Relaxed structures: F-43m CdSe(110) on Pm-3m Mg3NF3(100)

2 cells of CdSe(110) on 3 of Mg3NF3(100), with [1-10] along [010]; the film is strained by +2.6% and −3.2% in the plane and −0.2% along its normal. The learned potential PET-MAD placed the film on the substrate, for up to three pairs of terminations. DFT then relaxed up to 6 Å on each side of the interface, with the rest of the substrate held and the rest of the film rigid, and the same atoms of each slab alone.

The interface (22 Cd, 45 F, 45 Mg, 15 N and 22 Se atoms), relaxed in r2SCAN+rVV10:
149
Lattice="4.1812 0 0 0 12.5437 0 0 0 57.6" pbc="T T F"
F 4.176 2.088 7.295
F 2.084 4.179 7.294
F 4.176 6.27 7.295
F 2.084 8.361 7.294
F 4.176 10.451 7.295
F 2.084 12.542 7.294
Mg 2.087 2.087 7.363
Mg 2.087 6.268 7.363
Mg 2.087 10.449 7.363
N 2.087 2.088 9.417
Mg 4.178 2.087 9.391
Mg 2.085 4.179 9.389
F 4.178 4.179 9.428
N 2.087 6.269 9.417
Mg 4.178 6.269 9.391
Mg 2.085 8.36 9.389
F 4.178 8.36 9.428
Mg 4.178 10.45 9.391
N 2.087 10.451 9.417
Mg 2.085 12.541 9.389
F 4.178 12.542 9.428
F 2.087 -0.001 11.509
Mg 2.089 2.089 11.508
F 4.179 2.089 11.508
F 2.087 4.18 11.509
Mg 2.089 6.271 11.508
F 4.179 6.271 11.508
F 2.087 8.361 11.509
Mg 2.089 10.452 11.508
F 4.179 10.452 11.508
F 0 0 13.604
Mg 2.091 0 13.604
Mg 0 2.091 13.604
N 2.091 2.091 13.604
F 0 4.181 13.604
Mg 2.091 4.181 13.604
Mg 0 6.272 13.604
N 2.091 6.272 13.604
F 0 8.362 13.604
Mg 2.091 8.362 13.604
Mg 0 10.453 13.604
N 2.091 10.453 13.604
F 2.091 0 15.694
F 0 2.091 15.694
Mg 2.091 2.091 15.694
F 2.091 4.181 15.694
F 0 6.272 15.694
Mg 2.091 6.272 15.694
F 2.091 8.362 15.694
F 0 10.453 15.694
Mg 2.091 10.453 15.694
F 0 0 17.785
Mg 2.091 0 17.785
Mg 0 2.091 17.785
N 2.091 2.091 17.785
F 0 4.181 17.785
Mg 2.091 4.181 17.785
Mg 0 6.272 17.785
N 2.091 6.272 17.785
F 0 8.362 17.785
Mg 2.091 8.362 17.785
Mg 0 10.453 17.785
N 2.091 10.453 17.785
F 2.091 0 19.876
F 0 2.091 19.876
Mg 2.091 2.091 19.876
F 2.091 4.181 19.876
F 0 6.272 19.876
Mg 2.091 6.272 19.876
F 2.091 8.362 19.876
F 0 10.453 19.876
Mg 2.091 10.453 19.876
F 0 0.004 21.994
Mg 2.091 0.002 21.976
Mg 0 2.093 21.985
N 2.091 2.078 21.99
F 0 4.16 21.956
Mg 2.091 4.179 21.971
Mg 0 6.269 21.979
N 2.091 6.269 21.959
F 0 8.38 21.964
Mg 2.091 8.361 21.972
Mg 0 10.454 21.972
N 2.091 10.468 21.98
F 0 6.217 24.003
F 2.091 8.427 24.036
F 0 2.112 24.129
Mg 2.091 2.078 24.095
F 2.091 4.129 24.067
Mg 2.091 6.251 24.053
F 0 10.5 24.103
Mg 2.091 10.473 24.073
F 2.091 12.533 24.152
F 0 8.427 25.797
F 0 12.5 25.952
Mg 2.091 4.248 26.134
N 2.091 6.259 26.099
Mg 2.091 8.28 26.08
Mg 0 2.076 26.232
Mg 0 10.425 26.171
N 2.09 2.132 26.255
Mg 2.091 12.542 26.312
F 0 4.158 26.422
Mg 0 6.34 26.363
N 2.091 10.418 26.354
Cd 2.089 2.314 28.655
Se 4.181 7.955 28.704
Cd 2.09 9.681 28.652
Se 4.18 0.723 28.824
Se 2.085 4.356 30.401
Cd 4.175 6.056 30.512
Se 2.09 10.711 31.044
Cd 0 12.26 31.235
Cd 2.082 3.066 32.75
Se 4.172 7.364 32.851
Cd 2.081 8.956 32.991
Se 4.173 1.482 33.1
Se 2.08 4.366 35.068
Cd 4.171 5.972 35.069
Se 2.08 10.637 35.068
Cd 4.171 12.244 35.069
Se 4.171 1.23 37.224
Cd 2.08 2.836 37.225
Se 4.171 7.502 37.224
Cd 2.08 9.108 37.225
Se 2.08 4.366 39.381
Cd 4.171 5.972 39.382
Se 2.08 10.637 39.381
Cd 4.171 12.244 39.382
Se 4.171 1.23 41.537
Cd 2.08 2.836 41.538
Se 4.171 7.502 41.537
Cd 2.08 9.108 41.538
Se 2.08 4.366 43.693
Cd 4.171 5.972 43.694
Se 2.08 10.637 43.693
Cd 4.171 12.244 43.694
Cd 2.085 2.79 45.788
Cd 2.085 9.062 45.788
Se 4.175 1.181 45.886
Se 4.175 7.453 45.886
Se 2.087 4.352 47.934
Se 2.087 10.624 47.934
Cd 4.179 5.96 48.127
Cd 4.179 12.232 48.127
Cd 2.087 2.361 49.574
Cd 2.087 8.633 49.574
Se 4.178 1.076 50.339
Se 4.178 7.348 50.339

The strained slab of F-43m CdSe(110) alone (22 Cd and 22 Se atoms), relaxed in r2SCAN+rVV10:
44
Lattice="4.1812 0 0 0 12.5437 0 0 0 35.84" pbc="T T F"
Se 4.169 1.072 6.963
Se 4.169 7.347 6.963
Cd 2.078 2.357 7.728
Cd 2.078 8.632 7.73
Cd 4.17 5.957 9.172
Cd 4.17 12.23 9.175
Se 2.077 4.35 9.367
Se 2.077 10.623 9.371
Se 4.165 1.181 11.414
Se 4.165 7.452 11.413
Cd 2.076 2.788 11.511
Cd 2.076 9.059 11.513
Se 2.071 4.366 13.606
Cd 4.161 5.972 13.607
Se 2.071 10.637 13.606
Cd 4.161 12.244 13.607
Se 4.161 1.23 15.763
Cd 2.071 2.836 15.763
Se 4.161 7.502 15.763
Cd 2.071 9.108 15.763
Se 2.071 4.366 17.919
Cd 4.161 5.972 17.92
Se 2.071 10.637 17.919
Cd 4.161 12.244 17.92
Se 4.161 1.23 20.075
Cd 2.071 2.836 20.076
Se 4.161 7.502 20.075
Cd 2.071 9.108 20.076
Se 2.071 4.366 22.232
Cd 4.161 5.972 22.233
Se 2.071 10.637 22.232
Cd 4.161 12.244 22.233
Cd 2.075 2.79 24.326
Cd 2.075 9.062 24.326
Se 4.165 1.181 24.425
Se 4.165 7.453 24.425
Se 2.078 4.352 26.472
Se 2.078 10.624 26.472
Cd 4.17 5.96 26.665
Cd 4.17 12.232 26.665
Cd 2.078 2.361 28.112
Cd 2.078 8.633 28.112
Se 4.169 1.076 28.877
Se 4.169 7.348 28.877

The interface (22 Cd, 45 F, 45 Mg, 15 N and 22 Se atoms), relaxed in r2SCAN+rVV10:
149
Lattice="4.1812 0 0 0 12.5437 0 0 0 57.6" pbc="T T F"
F 4.177 4.178 6.986
F 4.177 8.36 6.986
F 4.177 12.541 6.986
N 2.085 2.088 7.234
Mg 4.176 2.087 7.196
Mg 2.086 4.178 7.197
N 2.085 6.269 7.234
Mg 4.176 6.269 7.196
Mg 2.086 8.359 7.197
Mg 4.176 10.45 7.196
N 2.085 10.45 7.234
Mg 2.086 12.54 7.197
Mg 2.087 2.088 9.327
F 4.178 2.087 9.333
F 2.086 4.179 9.334
Mg 2.087 6.269 9.327
F 4.178 6.269 9.333
F 2.086 8.36 9.334
F 4.178 10.45 9.333
Mg 2.087 10.45 9.327
F 2.086 12.541 9.334
F 0 0 11.44
N 2.09 2.09 11.435
Mg 4.18 2.089 11.428
F 0 4.181 11.44
Mg 2.091 4.18 11.427
N 2.09 6.271 11.435
Mg 4.18 6.27 11.428
F 0 8.362 11.44
Mg 2.091 8.361 11.427
N 2.09 10.452 11.435
Mg 4.18 10.451 11.428
Mg 2.091 12.542 11.427
F 2.091 0 13.53
F 0 2.091 13.53
Mg 2.091 2.091 13.53
F 2.091 4.181 13.53
F 0 6.272 13.53
Mg 2.091 6.272 13.53
F 2.091 8.362 13.53
F 0 10.453 13.53
Mg 2.091 10.453 13.53
F 0 0 15.621
Mg 2.091 0 15.621
Mg 0 2.091 15.621
N 2.091 2.091 15.621
F 0 4.181 15.621
Mg 2.091 4.181 15.621
Mg 0 6.272 15.621
N 2.091 6.272 15.621
F 0 8.362 15.621
Mg 2.091 8.362 15.621
Mg 0 10.453 15.621
N 2.091 10.453 15.621
F 2.091 0 17.711
F 0 2.091 17.711
Mg 2.091 2.091 17.711
F 2.091 4.181 17.711
F 0 6.272 17.711
Mg 2.091 6.272 17.711
F 2.091 8.362 17.711
F 0 10.453 17.711
Mg 2.091 10.453 17.711
F 0 0 19.802
Mg 2.091 0 19.802
Mg 0 2.091 19.802
N 2.091 2.091 19.802
F 0 4.181 19.802
Mg 2.091 4.181 19.802
Mg 0 6.272 19.802
N 2.091 6.272 19.802
F 0 8.362 19.802
Mg 2.091 8.362 19.802
Mg 0 10.453 19.802
N 2.091 10.453 19.802
F 2.091 0.009 21.909
F 0 2.087 21.888
Mg 2.091 2.088 21.881
F 2.091 4.165 21.908
F 0 6.261 21.913
Mg 2.091 6.281 21.915
F 2.091 8.357 21.915
Mg 2.091 10.433 21.918
F 0 10.454 21.914
Mg 0 2.076 23.891
F 0 0.026 23.982
N 2.091 2.085 24.002
F 0 4.136 23.995
Mg 2.091 4.182 24.018
Mg 0 6.274 24.043
N 2.091 6.258 24.017
F 0 8.353 24.016
N 2.091 10.447 24.026
Mg 2.091 12.524 24.016
Mg 2.091 8.354 24.068
Mg 0 10.438 24.052
F 2.091 0.094 26.033
Mg 2.091 2.094 26.064
F 2.091 4.078 26.063
Mg 2.091 6.231 26.104
F 0 6.265 26.112
Mg 2.091 10.435 26.129
F 0 10.473 26.118
F 2.091 8.35 26.163
F 0 1.922 26.681
Cd 0 0.522 28.61
Se 2.09 11.539 28.706
Se 2.09 5.699 28.776
Cd 0 7.051 29.338
Se 4.18 2.333 30.65
Cd 2.089 3.947 30.762
Cd 2.089 10.428 31.034
Se 4.179 8.835 31.168
Cd 4.178 1.018 32.965
Se 2.087 5.464 32.984
Cd 4.178 7.072 33.139
Se 2.087 11.964 33.146
Se 4.179 2.435 35.208
Cd 2.088 4.041 35.209
Se 4.179 8.707 35.208
Cd 2.088 10.313 35.209
Cd 4.179 0.905 37.366
Se 2.088 5.571 37.365
Cd 4.179 7.177 37.366
Se 2.088 11.843 37.365
Se 4.179 2.435 39.521
Cd 2.088 4.041 39.522
Se 4.179 8.707 39.521
Cd 2.088 10.313 39.522
Cd 4.179 0.905 41.678
Se 2.088 5.571 41.678
Cd 4.179 7.177 41.678
Se 2.088 11.843 41.678
Se 4.179 2.435 43.834
Cd 2.088 4.041 43.835
Se 4.179 8.707 43.834
Cd 2.088 10.313 43.835
Cd 0.002 0.859 45.929
Cd 0.002 7.131 45.929
Se 2.092 5.523 46.027
Se 2.092 11.794 46.027
Se 0.004 2.421 48.074
Se 0.004 8.693 48.074
Cd 2.097 4.03 48.267
Cd 2.097 10.301 48.267
Cd 0.004 0.43 49.714
Cd 0.004 6.702 49.714
Se 2.096 5.418 50.479
Se 2.096 11.689 50.479
